Relaxed structures: P4/mmm TiAlN2(001) [rock salt (100)] on P2/c ScNbO4(110)

9 cells of TiAlN2(001) on 2 of ScNbO4(110), with [100] along [1-11]; the film is strained by +2.7% and −4.1% in the plane and +0.8% along its normal. The learned potential PET-MAD placed the film on the substrate, for up to three pairs of terminations. DFT then relaxed up to 6 Å on each side of the interface, with the rest of the substrate held and the rest of the film rigid, and the same atoms of each slab alone.

The interface (27 Al, 54 N, 20 Nb, 80 O, 20 Sc and 27 Ti atoms), relaxed in r2SCAN+rVV10:
228
Lattice="4.9927 7.4417 0 -5.1851 7.4417 0 0 0 44.8" pbc="T T F"
O -0.774 4.289 7.335
O -1.353 8.281 7.279
O 3.736 8.281 7.279
O -0.87 11.731 7.335
Sc -1.007 6.288 7.915
Sc 4.082 6.288 7.915
Nb -1.266 2.581 8.011
Nb -1.363 10.023 8.011
O -3.088 10.422 8.403
O 2.001 10.422 8.403
O -4.331 6.882 8.512
O 0.758 6.882 8.512
O -1.986 5.982 9.646
O 3.103 5.982 9.646
O -0.38 2.303 9.651
O -0.476 9.745 9.651
Nb -3.662 6.907 10.227
Nb 1.427 6.907 10.227
Sc 1.402 3.164 10.278
Sc 1.306 10.605 10.278
O 0.499 4.988 10.512
O -2.924 8.617 10.477
O 2.165 8.617 10.477
O 0.403 12.43 10.512
O -0.195 7.287 11.302
O -0.291 14.729 11.302
O -1.936 3.673 11.351
O -2.033 11.114 11.351
Sc -1.109 1.618 11.571
Nb -1.117 5.343 11.579
Sc -1.205 9.06 11.571
Nb -1.213 12.784 11.579
O -2.724 6.351 12.086
O 2.365 6.351 12.086
O 0.609 2.643 12.206
O 0.513 10.085 12.206
O -0.355 5.283 13.291
O -0.451 12.725 13.291
O -2.163 9.023 13.386
O 2.926 9.023 13.386
Nb 1.417 2.604 13.901
Sc -3.72 6.321 13.904
Sc 1.369 6.321 13.904
Nb 1.32 10.046 13.901
O -2.899 4.303 14.123
O 2.19 4.303 14.123
O -4.707 8.115 14.157
O 0.382 8.115 14.157
O -0.19 2.946 14.994
O -1.998 6.758 15.028
O 3.091 6.758 15.028
O -0.286 10.388 14.994
Sc -1.176 4.74 15.247
Sc -1.272 12.181 15.247
Nb -1.224 8.456 15.251
Nb 3.865 8.456 15.251
O -2.83 9.48 15.765
O 2.259 9.48 15.765
O 0.547 5.778 15.86
O 0.451 13.219 15.86
O -0.354 0.959 16.963
O -0.451 8.401 16.963
O -2.163 4.699 17.058
O 2.926 4.699 17.058
Nb -3.769 5.722 17.572
Nb 1.32 5.722 17.572
Sc -3.817 9.439 17.576
Sc 1.272 9.439 17.576
O 0.382 3.791 17.829
O -2.995 7.421 17.795
O 2.094 7.421 17.795
O 0.286 11.232 17.829
O -0.286 6.064 18.666
O -2.094 9.875 18.7
O 2.995 9.875 18.7
O -0.382 13.506 18.666
Nb -1.224 4.132 18.922
Sc -1.272 7.857 18.919
Sc 3.817 7.857 18.919
Nb -1.32 11.574 18.922
O -2.83 5.156 19.437
O 2.259 5.156 19.437
O 0.547 1.454 19.531
O 0.451 8.895 19.531
O -0.485 4.064 20.623
O 2.736 7.771 20.619
O -0.484 11.48 20.601
O -2.28 7.858 20.818
Sc 1.105 5.132 21.26
Nb -3.838 8.882 21.256
Nb 1.069 8.999 21.312
Sc 1.266 12.55 21.275
O -3.083 10.559 21.443
O 0.147 14.353 21.418
O 2.088 10.529 21.572
O 0.225 6.986 21.705
Nb 3.63 7.294 22.197
O 2.938 5.589 22.418
O -0.476 9.253 22.411
O -2.065 5.635 22.493
Sc -1.318 11.127 22.55
O -0.269 1.609 22.591
Nb -1.4 7.342 22.834
O 2.139 8.332 22.897
O 0.396 11.972 22.952
O 0.517 4.465 23.102
Sc -1.304 3.699 23.179
O -3.01 8.378 23.243
Sc 0.417 0.961 24.618
O -0.733 7.323 24.651
Sc 1.37 7.887 24.677
O -1.525 11.288 24.714
Nb 1.621 3.986 24.753
O -0.131 2.985 24.933
O -2.373 4.512 24.879
Nb 0.573 11.843 24.93
O 0.354 13.866 24.851
O 1.607 5.873 24.999
O 3.387 8.042 25.021
O 0.925 9.808 24.968
Ti -0.761 7.226 26.739
Ti -2.349 4.762 26.762
Ti -1.32 11.459 26.831
Ti 0.357 13.796 26.835
Ti -0.102 3.186 26.898
Ti 1.589 5.592 26.892
Ti 3.305 8.112 26.878
Ti 0.946 9.845 26.879
N 0.259 1.078 27.019
N 1.251 7.728 27
Ti -2.941 9.022 27.048
N 1.902 3.544 27.081
N -0.407 5.246 27.092
N -2.655 6.873 27.077
N -1.016 9.329 27.11
N 0.681 11.822 27.15
N 3.565 6.058 27.152
N 2.944 10.155 27.162
Al 0.224 1.055 29.042
Al -2.665 6.837 29.039
Al 1.265 7.705 28.987
N -0.061 3.152 29.126
Al 1.898 3.604 29.1
Al -0.402 5.237 29.065
N 1.575 5.645 29.139
Al 3.566 6.044 29.078
N -0.697 7.287 29.116
N 3.248 8.104 29.141
N -3.002 8.928 29.131
Al -0.988 9.348 29.075
Al 2.939 10.187 29.089
N -1.317 11.415 29.141
Al 0.665 11.838 29.093
N 0.361 13.911 29.145
N -2.356 4.81 29.156
N 0.962 9.742 29.156
Ti -0.076 3.136 31.214
N 1.897 3.569 31.244
Ti -2.36 4.83 31.22
Ti 1.579 5.668 31.221
N 3.563 6.034 31.244
Ti -0.695 7.289 31.21
Ti 3.253 8.098 31.209
Ti -2.978 8.914 31.21
N -1.009 9.361 31.244
Ti 0.974 9.729 31.217
N 2.942 10.188 31.243
Ti -1.316 11.423 31.221
N 0.66 11.826 31.248
Ti 0.35 13.925 31.217
N 0.229 1.093 31.253
N -0.383 5.208 31.251
N -2.665 6.867 31.258
N 1.276 7.699 31.273
Al 0.233 1.083 33.335
N -0.077 3.15 33.335
Al 1.897 3.563 33.335
N -2.36 4.804 33.335
Al -0.386 5.217 33.335
N 1.588 5.631 33.335
Al 3.561 6.044 33.335
Al -2.669 6.871 33.335
N -0.696 7.284 33.335
Al 1.278 7.698 33.335
N 3.252 8.111 33.335
N -2.979 8.938 33.335
Al -1.005 9.351 33.335
N 0.969 9.765 33.335
Al 2.942 10.178 33.335
N -1.314 11.418 33.335
Al 0.659 11.832 33.335
N 0.35 13.899 33.335
N 0.233 1.082 35.424
Ti -0.076 3.149 35.429
N 1.897 3.563 35.424
Ti -2.359 4.803 35.429
N -0.386 5.217 35.424
Ti 1.588 5.63 35.429
N 3.561 6.043 35.424
N -2.669 6.87 35.424
Ti -0.695 7.283 35.429
N 1.278 7.697 35.424
Ti 3.253 8.11 35.429
Ti -2.978 8.937 35.429
N -1.005 9.351 35.424
Ti 0.97 9.764 35.429
N 2.942 10.178 35.424
Ti -1.314 11.418 35.429
N 0.659 11.831 35.424
Ti 0.351 13.898 35.429
Al 0.233 1.085 37.511
Al 1.898 3.566 37.511
Al -0.386 5.22 37.511
Al 3.562 6.047 37.511
Al -2.669 6.873 37.511
Al 1.279 7.7 37.511
Al -1.004 9.354 37.511
Al 2.943 10.181 37.511
Al 0.66 11.835 37.511
N -0.08 3.15 37.598
N -2.363 4.804 37.598
N 1.584 5.631 37.598
N -0.699 7.284 37.598
N 3.248 8.111 37.598
N -2.982 8.938 37.598
N 0.965 9.765 37.598
N -1.318 11.419 37.598
N 0.346 13.899 37.598

The strained slab of P4/mmm TiAlN2(001) [rock salt (100)] alone (27 Al, 54 N and 27 Ti atoms), relaxed in r2SCAN+rVV10:
108
Lattice="4.9927 7.4417 0 -5.1851 7.4417 0 0 0 24" pbc="T T F"
N 0.263 1.086 6.707
N 1.927 3.567 6.706
N -0.356 5.221 6.706
N 3.591 6.048 6.706
N -2.639 6.875 6.707
N 1.308 7.701 6.707
N -0.975 9.354 6.707
N 2.973 10.181 6.706
N 0.689 11.835 6.706
Ti -0.047 3.154 6.754
Ti -2.329 4.807 6.754
Ti 1.618 5.633 6.754
Ti -0.665 7.287 6.754
Ti 3.282 8.114 6.754
Ti -2.949 8.942 6.754
Ti 0.999 9.769 6.754
Ti -1.284 11.422 6.754
Ti 0.38 13.902 6.754
Al 0.263 1.086 8.803
N -0.046 3.153 8.787
Al 1.927 3.567 8.803
N -2.33 4.807 8.787
Al -0.356 5.22 8.803
N 1.618 5.633 8.787
Al 3.592 6.047 8.803
Al -2.639 6.874 8.803
N -0.665 7.287 8.787
Al 1.308 7.701 8.803
N 3.282 8.115 8.787
N -2.949 8.941 8.787
Al -0.975 9.355 8.803
N 0.999 9.768 8.787
Al 2.973 10.182 8.803
N -1.285 11.422 8.787
Al 0.689 11.835 8.803
N 0.38 13.902 8.787
N 0.263 1.086 10.887
Ti -0.046 3.153 10.895
N 1.927 3.567 10.887
Ti -2.329 4.807 10.895
N -0.356 5.22 10.887
Ti 1.618 5.634 10.895
N 3.592 6.047 10.887
N -2.639 6.874 10.887
Ti -0.665 7.287 10.895
N 1.309 7.701 10.887
Ti 3.282 8.114 10.895
Ti -2.948 8.941 10.895
N -0.975 9.355 10.887
Ti 0.999 9.768 10.895
N 2.973 10.182 10.887
Ti -1.284 11.422 10.895
N 0.69 11.835 10.887
Ti 0.38 13.902 10.895
Al 0.263 1.086 12.992
N -0.046 3.153 12.992
Al 1.928 3.567 12.992
N -2.329 4.807 12.992
Al -0.356 5.22 12.992
N 1.618 5.634 12.992
Al 3.592 6.047 12.992
Al -2.639 6.874 12.992
N -0.665 7.287 12.992
Al 1.309 7.701 12.992
N 3.282 8.114 12.992
N -2.948 8.941 12.992
Al -0.974 9.354 12.992
N 0.999 9.768 12.992
Al 2.973 10.181 12.992
N -1.284 11.422 12.992
Al 0.69 11.835 12.992
N 0.38 13.902 12.992
N 0.264 1.085 15.081
Ti -0.045 3.152 15.086
N 1.928 3.566 15.081
Ti -2.328 4.806 15.086
N -0.355 5.22 15.081
Ti 1.619 5.633 15.086
N 3.592 6.047 15.081
N -2.639 6.873 15.081
Ti -0.664 7.286 15.086
N 1.309 7.7 15.081
Ti 3.283 8.113 15.086
Ti -2.947 8.94 15.086
N -0.974 9.354 15.081
Ti 1 9.767 15.086
N 2.973 10.181 15.081
Ti -1.283 11.421 15.086
N 0.69 11.835 15.081
Ti 0.381 13.901 15.086
Al 0.264 1.089 17.169
Al 1.928 3.569 17.169
Al -0.355 5.223 17.169
Al 3.593 6.05 17.169
Al -2.638 6.877 17.169
Al 1.309 7.704 17.169
Al -0.974 9.357 17.169
Al 2.974 10.184 17.169
Al 0.691 11.838 17.169
N -0.05 3.153 17.255
N -2.333 4.807 17.255
N 1.615 5.634 17.255
N -0.668 7.288 17.255
N 3.279 8.114 17.255
N -2.951 8.941 17.255
N 0.996 9.768 17.255
N -1.287 11.422 17.255
N 0.377 13.902 17.255

The interface (27 Al, 54 N, 20 Nb, 80 O, 20 Sc and 27 Ti atoms), relaxed in r2SCAN+rVV10:
228
Lattice="4.9927 7.4417 0 -5.1851 7.4417 0 0 0 44.8" pbc="T T F"
O -0.774 4.289 7.231
O -1.353 8.281 7.175
O 3.736 8.281 7.175
O -0.87 11.731 7.231
Sc -1.007 6.288 7.811
Sc 4.082 6.288 7.811
Nb -1.266 2.581 7.906
Nb -1.363 10.023 7.906
O -3.088 10.422 8.299
O 2.001 10.422 8.299
O -4.331 6.882 8.408
O 0.758 6.882 8.408
O -0.38 2.303 9.547
O -1.986 5.982 9.541
O 3.103 5.982 9.541
O -0.476 9.745 9.547
Nb -3.662 6.907 10.123
Nb 1.427 6.907 10.123
Sc 1.402 3.164 10.174
Sc 1.306 10.605 10.174
O 0.499 4.988 10.408
O -2.924 8.617 10.373
O 2.165 8.617 10.373
O 0.403 12.43 10.408
O -1.936 3.673 11.247
O -0.195 7.287 11.198
O -2.033 11.114 11.247
O -0.291 14.729 11.198
Sc -1.109 1.618 11.466
Nb -1.117 5.343 11.475
Sc -1.205 9.06 11.466
Nb -1.213 12.784 11.475
O -2.724 6.351 11.981
O 2.365 6.351 11.981
O 0.609 2.643 12.102
O 0.513 10.085 12.102
O -0.355 5.283 13.187
O -0.451 12.725 13.187
O -2.163 9.023 13.282
O 2.926 9.023 13.282
Nb 1.417 2.604 13.796
Sc -3.72 6.321 13.8
Sc 1.369 6.321 13.8
Nb 1.32 10.046 13.796
O -2.899 4.303 14.019
O 2.19 4.303 14.019
O -4.707 8.115 14.053
O 0.382 8.115 14.053
O -0.19 2.946 14.89
O -1.998 6.758 14.924
O 3.091 6.758 14.924
O -0.286 10.388 14.89
Sc -1.176 4.74 15.143
Nb -1.224 8.456 15.146
Nb 3.865 8.456 15.146
Sc -1.272 12.181 15.143
O -2.83 9.48 15.661
O 2.259 9.48 15.661
O 0.547 5.778 15.756
O 0.451 13.219 15.756
O -0.354 0.959 16.859
O -0.451 8.401 16.859
O -2.163 4.699 16.954
O 2.926 4.699 16.954
Nb -3.769 5.722 17.468
Nb 1.32 5.722 17.468
Sc -3.817 9.439 17.472
Sc 1.272 9.439 17.472
O 0.382 3.791 17.725
O -2.995 7.421 17.691
O 2.094 7.421 17.691
O 0.286 11.232 17.725
O -0.286 6.064 18.561
O -2.094 9.875 18.595
O 2.995 9.875 18.595
O -0.382 13.506 18.561
Nb -1.224 4.132 18.818
Sc -1.272 7.857 18.815
Sc 3.817 7.857 18.815
Nb -1.32 11.574 18.818
O -2.83 5.156 19.332
O 2.259 5.156 19.332
O 0.547 1.454 19.427
O 0.451 8.895 19.427
O -0.435 4.094 20.524
O 2.819 7.843 20.635
O -2.193 7.944 20.598
O -0.596 11.45 20.552
Sc 1.11 12.517 21.131
Sc 1.366 5.05 21.16
Nb -3.905 8.76 21.159
Nb 1.228 8.778 21.154
O 0.278 6.806 21.349
O -4.788 6.89 21.398
O 1.989 10.472 21.358
O -3.118 10.499 21.485
O 3.035 5.553 22.237
Nb -1.402 7.023 22.241
O -0.31 1.686 22.261
Sc -1.222 3.467 22.374
O -0.333 9.129 22.446
O -2.287 5.329 22.543
Sc -1.406 10.973 22.554
Nb 3.756 7.274 22.665
O -2.925 8.122 22.932
O 0.324 11.93 22.988
O 0.427 4.496 23.092
O 2.07 8.134 23.085
O -1.925 3.296 24.281
O 4.633 7.204 24.258
Sc 0.213 8.198 24.376
Nb 1.474 11.617 24.432
O -2.237 11.706 24.508
Nb 1.191 4.346 24.797
Sc -3.581 7.894 24.797
O 0.297 10.312 25.148
O 0.768 6.267 25.19
O 1.072 2.423 25.258
O -3.288 5.797 25.303
O -1.6 8.106 25.279
Al 0.697 6.446 26.998
Al 0.055 10.507 26.97
Al 1.251 2.305 27.093
N 0.99 4.363 27.102
Al -3.272 5.647 27.134
Al -1.569 8.114 27.05
N -3.654 7.713 27.189
N 0.432 8.475 27.225
N 2.025 10.991 27.23
N -0.743 1.886 27.322
Al -1.057 3.94 27.344
Al 3.051 4.775 27.306
N -1.29 5.973 27.311
N 2.676 6.827 27.297
Al 4.577 7.24 27.329
N -1.887 10.196 27.291
N -0.249 12.642 27.276
Al 2.352 8.907 27.375
Ti -1.284 6.013 29.316
Ti -3.562 7.667 29.343
Ti -1.911 10.168 29.317
Ti -0.665 1.918 29.378
N 1.297 2.294 29.398
N -0.995 3.949 29.38
Ti 0.987 4.377 29.371
N 2.965 4.767 29.376
N -3.27 5.63 29.404
Ti 2.63 6.788 29.376
N 4.619 7.27 29.406
N -1.607 8.091 29.378
Ti 0.347 8.489 29.355
N 2.337 8.901 29.413
Ti 1.991 11.023 29.366
Ti -0.232 12.596 29.358
N 0.676 6.44 29.45
N 0.059 10.537 29.462
N -0.678 1.888 31.498
Al 1.304 2.294 31.476
Al -0.99 3.957 31.488
N 0.987 4.358 31.483
Al 2.965 4.765 31.494
Al -3.266 5.611 31.483
N -1.301 6.012 31.5
Al 0.671 6.43 31.487
N 2.655 6.832 31.5
Al 4.627 7.251 31.466
N -3.577 7.673 31.485
Al -1.607 8.084 31.479
N 0.366 8.491 31.497
Al 2.34 8.909 31.466
N -1.92 10.151 31.499
Al 0.055 10.554 31.487
N 2.038 10.981 31.495
N -0.25 12.634 31.499
Ti -0.676 1.879 33.596
N 1.298 2.292 33.596
N -0.985 3.946 33.596
Ti 0.989 4.359 33.596
N 2.962 4.773 33.596
N -3.268 5.6 33.596
Ti -1.295 6.013 33.596
N 0.679 6.427 33.596
Ti 2.653 6.84 33.596
N 4.627 7.253 33.596
Ti -3.578 7.667 33.596
N -1.604 8.08 33.596
Ti 0.37 8.494 33.596
N 2.343 8.907 33.596
Ti -1.913 10.147 33.596
N 0.06 10.561 33.596
Ti 2.034 10.974 33.596
Ti -0.249 12.628 33.596
N -0.677 1.88 35.683
Al 1.298 2.294 35.684
Al -0.985 3.947 35.684
N 0.987 4.361 35.683
Al 2.962 4.774 35.684
Al -3.268 5.601 35.684
N -1.296 6.014 35.683
Al 0.679 6.428 35.684
N 2.651 6.841 35.683
Al 4.627 7.255 35.684
N -3.579 7.668 35.683
Al -1.604 8.082 35.684
N 0.368 8.495 35.683
Al 2.344 8.908 35.684
N -1.915 10.149 35.683
Al 0.061 10.562 35.684
N 2.033 10.975 35.683
N -0.251 12.629 35.683
Ti -0.676 1.879 37.699
Ti 0.989 4.359 37.699
Ti -1.295 6.013 37.699
Ti 2.653 6.84 37.699
Ti -3.578 7.667 37.699
Ti 0.37 8.493 37.699
Ti -1.914 10.147 37.699
Ti 2.034 10.974 37.699
Ti -0.249 12.628 37.699
N 1.298 2.294 37.75
N -0.986 3.947 37.75
N 2.962 4.774 37.75
N -3.269 5.601 37.75
N 0.679 6.428 37.75
N 4.626 7.255 37.75
N -1.605 8.082 37.75
N 2.343 8.908 37.75
N 0.06 10.562 37.75

The strained slab of P4/mmm TiAlN2(001) [rock salt (100)] alone (27 Al, 54 N and 27 Ti atoms), relaxed in r2SCAN+rVV10:
108
Lattice="4.9927 7.4417 0 -5.1851 7.4417 0 0 0 24" pbc="T T F"
N -0.537 1.777 6.721
N 1.127 4.258 6.721
N -1.156 5.912 6.721
N 2.791 6.738 6.721
N -3.439 7.565 6.721
N 0.508 8.392 6.721
N -1.775 10.046 6.721
N 2.172 10.873 6.721
N -0.111 12.526 6.721
Al 1.436 2.191 6.828
Al -0.847 3.845 6.828
Al 3.1 4.671 6.828
Al -3.13 5.498 6.828
Al 0.817 6.325 6.828
Al 4.765 7.152 6.828
Al -1.466 7.979 6.828
Al 2.482 8.806 6.828
Al 0.199 10.459 6.828
Ti -0.537 1.777 8.887
N 1.436 2.191 8.885
N -0.847 3.844 8.885
Ti 1.127 4.258 8.887
N 3.101 4.671 8.885
N -3.13 5.498 8.885
Ti -1.156 5.912 8.887
N 0.818 6.325 8.885
Ti 2.791 6.738 8.887
N 4.765 7.152 8.885
Ti -3.439 7.565 8.887
N -1.466 7.979 8.885
Ti 0.508 8.392 8.887
N 2.482 8.806 8.885
Ti -1.775 10.046 8.887
N 0.199 10.459 8.885
Ti 2.172 10.873 8.887
Ti -0.111 12.526 8.887
N -0.537 1.777 10.997
Al 1.437 2.191 10.991
Al -0.847 3.844 10.991
N 1.127 4.258 10.997
Al 3.101 4.671 10.991
Al -3.13 5.498 10.991
N -1.156 5.911 10.997
Al 0.818 6.325 10.991
N 2.791 6.738 10.997
Al 4.765 7.152 10.991
N -3.439 7.565 10.997
Al -1.465 7.979 10.991
N 0.508 8.392 10.997
Al 2.482 8.805 10.991
N -1.775 10.046 10.997
Al 0.199 10.459 10.991
N 2.172 10.873 10.997
N -0.111 12.526 10.997
Ti -0.537 1.777 13.098
N 1.437 2.19 13.098
N -0.846 3.844 13.098
Ti 1.127 4.258 13.098
N 3.101 4.671 13.098
N -3.13 5.498 13.098
Ti -1.156 5.911 13.098
N 0.818 6.325 13.098
Ti 2.792 6.738 13.098
N 4.765 7.152 13.098
Ti -3.439 7.565 13.098
N -1.465 7.978 13.098
Ti 0.508 8.392 13.098
N 2.482 8.805 13.098
Ti -1.775 10.046 13.098
N 0.199 10.459 13.098
Ti 2.173 10.872 13.098
Ti -0.111 12.526 13.098
N -0.538 1.778 15.185
Al 1.437 2.192 15.186
Al -0.846 3.845 15.186
N 1.126 4.259 15.185
Al 3.101 4.672 15.186
Al -3.129 5.499 15.186
N -1.157 5.912 15.185
Al 0.818 6.326 15.186
N 2.79 6.739 15.185
Al 4.766 7.153 15.186
N -3.44 7.566 15.185
Al -1.465 7.98 15.186
N 0.507 8.393 15.185
Al 2.482 8.806 15.186
N -1.776 10.047 15.185
Al 0.199 10.46 15.186
N 2.171 10.874 15.185
N -0.112 12.527 15.185
Ti -0.537 1.777 17.201
Ti 1.127 4.257 17.201
Ti -1.156 5.911 17.201
Ti 2.791 6.738 17.201
Ti -3.439 7.565 17.201
Ti 0.508 8.392 17.201
Ti -1.775 10.045 17.201
Ti 2.172 10.872 17.201
Ti -0.111 12.526 17.201
N 1.436 2.192 17.252
N -0.847 3.845 17.252
N 3.1 4.672 17.252
N -3.13 5.499 17.252
N 0.817 6.326 17.252
N 4.765 7.153 17.252
N -1.466 7.98 17.252
N 2.482 8.806 17.252
N 0.198 10.46 17.252
